Computed properties of RbTaSI4 (C2)

This crystal was derived from RbTaSBr4 (C2; itself a constructed crystal) by replacing Br by I.

r2SCAN+D3(BJ): meta-GGA DFT (our DFT code), gave the structure
HSE06+D3: hybrid DFT (VASP), relaxed for itself
rVV10: plane-wave DFT (our DFT code), relaxed for itself

Computing times, on virtual CPUs of a shared AMD EPYC server
Method | k-points | One run
r2SCAN+D3(BJ) (our DFT code) | 5×5×4 | 78 s on 1 CPU
r2SCAN+D3(BJ) (VASP) | 5×5×4 | not given
rVV10 (our DFT code) | 5×5×4 | 61 s on 1 CPU
r2SCAN+D3(BJ)+SOC (our DFT code) | 5×5×4 | 1.7 min on 2 CPUs
HSE06+D3 (VASP) | 3×3×2 | not given
DD-r2SCANH (VASP) | 3×3×2 | not given
One run is the wall time to compute the 7-atom cell from scratch, at fixed geometry with those k-points, plus any analysis of its bands, orbitals and charges, which differs between methods. One run of DD-r2SCANH (VASP) leaves out the run for its permittivity. Semilocal runs correct the energies, forces and stresses of HSE06+D3 (VASP) for a coarse k-mesh, and a single run's time leaves them out.

The cell's proportions changed by 25% as it relaxed. Spin-orbit coupling is left out of the properties listed below, though the crystal holds I. The formation energy's elemental references include the I2 molecule and the S8 molecule. HSE06+D3 (VASP): In tests on layered crystals, this functional mostly had a layer's own lattice within 1%, but put the layers 2 to 3% too far apart. The HSE06+D3 k-mesh is coarse, which can put its gap about 0.1 eV off.

The crystal is monoclinic (C2). Its primitive cell in extended XYZ format, in Å:
7
Lattice="6.9702 -2.4374 -0.1704 6.9702 2.4374 -0.1704 -2.2444 0 7.7525" pbc="T T T"
S 5.848 2.338 3.706
I 8.242 0.019 2.363
I 3.454 0.019 5.049
I 7.225 0.016 6.102
I 4.471 0.016 1.31
Rb 6.97 -2.425 -0.17
Ta 5.848 -0.364 3.706

At 0 K, r2SCAN+D3(BJ) finds no imaginary vibration at the zone centre, though the machine-learned potential PET-OMat-S+D3(BJ) finds a vibration that is very soft or unstable.

Band gap (eV): r2SCAN+D3(BJ) gives 1.61, HSE06+D3 gives 2.31, rVV10 gives 1.16
Formation energy (eV/atom): r2SCAN+D3(BJ) gives −1.206, rVV10 gives −1.166
Volume per atom (Å³): r2SCAN+D3(BJ) gives 37.36, HSE06+D3 gives 39.05, rVV10 gives 37.07
Bulk modulus (GPa): rVV10 gives 17

In r2SCAN+D3(BJ) the gap is indirect; the valence edge is mainly I p; the conduction edge is mainly Ta d. LDA in the program VASP disagrees on the volume per atom, giving 33.95 Å³.